Relaxed surfaces of C2B5N5 (P2/c)

Miller indices refer to the conventional cell with roughly a = 22.5 Å, b = 4.3 Å, c = 7.4 Å, beta = 109.6°. A slab's termination, or an adsorbate's site, needn't be the most stable one. Unless it was free, the lattice is the bulk crystal's, which may come from another functional.

A (001) slab (60 B, 24 C and 60 N atoms), relaxed in r2SCAN:
144
Lattice="4.3192 0 0 0 22.4649 0 0 0 23.9664" pbc="T T F"
C 0.243 0.412 6.619
C 1.703 0.411 6.622
C 2.446 1.626 6.613
C 3.858 1.623 6.607
B 0.334 2.905 6.63
N 1.784 2.865 6.626
C 2.445 21.662 6.649
C 3.858 21.664 6.646
B 2.516 4.127 6.664
N 3.951 4.156 6.66
B 0.35 5.399 6.706
N 1.79 5.379 6.705
B 2.508 6.635 6.745
N 3.949 6.645 6.745
N 3.95 19.131 6.739
B 2.514 19.16 6.737
B 0.332 20.383 6.692
N 1.782 20.422 6.691
B 0.349 7.894 6.779
N 1.789 7.888 6.778
B 2.508 9.14 6.804
N 3.948 9.143 6.804
B 0.348 10.393 6.821
N 1.789 10.392 6.821
B 2.507 11.643 6.832
N 3.948 11.643 6.831
B 0.348 12.894 6.836
N 1.788 12.895 6.835
B 2.507 14.147 6.833
N 3.948 14.144 6.833
B 0.348 15.393 6.824
N 1.788 15.399 6.823
N 3.948 16.642 6.806
B 2.507 16.652 6.805
B 0.348 17.888 6.777
N 1.788 17.908 6.776
C 0.443 0.477 10.216
C 1.855 0.475 10.216
C 2.598 1.688 10.201
C 4.058 1.688 10.2
C 0.443 2.9 10.187
C 1.855 2.902 10.191
N 2.518 4.142 10.188
B 3.967 4.181 10.193
N 0.35 5.433 10.202
B 1.785 5.403 10.204
N 2.511 6.656 10.223
B 3.951 6.676 10.222
N 0.352 7.923 10.24
B 1.793 7.912 10.238
N 2.512 19.185 10.245
B 3.952 19.165 10.246
N 0.351 20.409 10.241
B 1.786 20.438 10.239
N 2.518 21.7 10.232
B 3.968 21.661 10.227
N 2.512 9.165 10.252
B 3.953 9.171 10.251
N 0.353 10.42 10.26
B 1.793 10.417 10.259
N 2.512 11.669 10.264
B 3.953 11.67 10.263
N 0.353 12.921 10.266
B 1.793 12.921 10.266
N 2.512 14.172 10.266
B 3.953 14.171 10.266
N 0.353 15.421 10.264
B 1.793 15.424 10.263
N 2.512 16.676 10.259
B 3.953 16.67 10.259
N 0.353 17.919 10.253
B 1.793 17.929 10.253
B 0.351 5.492 13.739
N 1.801 5.454 13.734
B 2.533 6.715 13.728
N 3.969 6.745 13.726
B 0.367 7.988 13.72
N 1.807 7.968 13.721
B 2.526 9.224 13.714
N 3.966 9.234 13.713
B 0.366 10.483 13.707
N 1.807 10.477 13.707
B 2.526 11.729 13.703
N 3.966 11.732 13.703
B 0.366 12.982 13.701
N 1.807 12.981 13.7
B 2.526 14.233 13.701
N 3.966 14.233 13.7
B 0.366 15.483 13.703
N 1.807 15.484 13.702
B 2.526 16.736 13.708
N 3.967 16.733 13.707
B 0.367 17.982 13.716
N 1.807 17.988 13.715
B 2.526 19.241 13.728
N 3.967 19.231 13.727
B 0.368 20.477 13.744
N 1.808 20.497 13.743
B 0.352 0.508 13.773
N 1.801 0.547 13.778
C 2.464 1.786 13.776
C 3.876 1.788 13.779
C 0.261 3 13.767
C 1.721 3 13.766
C 2.464 4.214 13.751
C 3.876 4.212 13.75
B 2.534 21.75 13.762
N 3.969 21.72 13.765
N 2.531 11.754 17.143
B 3.972 11.76 17.143
N 0.371 13.009 17.134
B 1.812 13.006 17.133
N 2.531 14.258 17.132
B 3.971 14.26 17.131
N 0.371 15.51 17.136
B 1.812 15.51 17.135
N 2.53 16.761 17.146
B 3.971 16.76 17.145
N 0.37 8.022 17.227
B 1.805 7.993 17.229
N 2.531 9.245 17.191
B 3.971 9.266 17.189
N 0.372 10.511 17.161
B 1.812 10.501 17.162
N 0.371 18.01 17.163
B 1.811 18.013 17.163
N 2.53 19.266 17.188
B 3.971 19.26 17.188
N 0.37 20.508 17.221
B 1.811 20.519 17.221
N 0.368 0.532 17.306
B 1.803 0.562 17.302
N 2.535 1.823 17.341
B 3.985 1.784 17.336
C 2.616 4.277 17.345
C 4.077 4.277 17.347
C 0.461 5.49 17.321
C 1.874 5.491 17.317
N 2.537 6.731 17.276
B 3.987 6.77 17.274
N 2.529 21.774 17.261
B 3.969 21.754 17.261
C 0.461 3.065 17.36
C 1.873 3.062 17.353
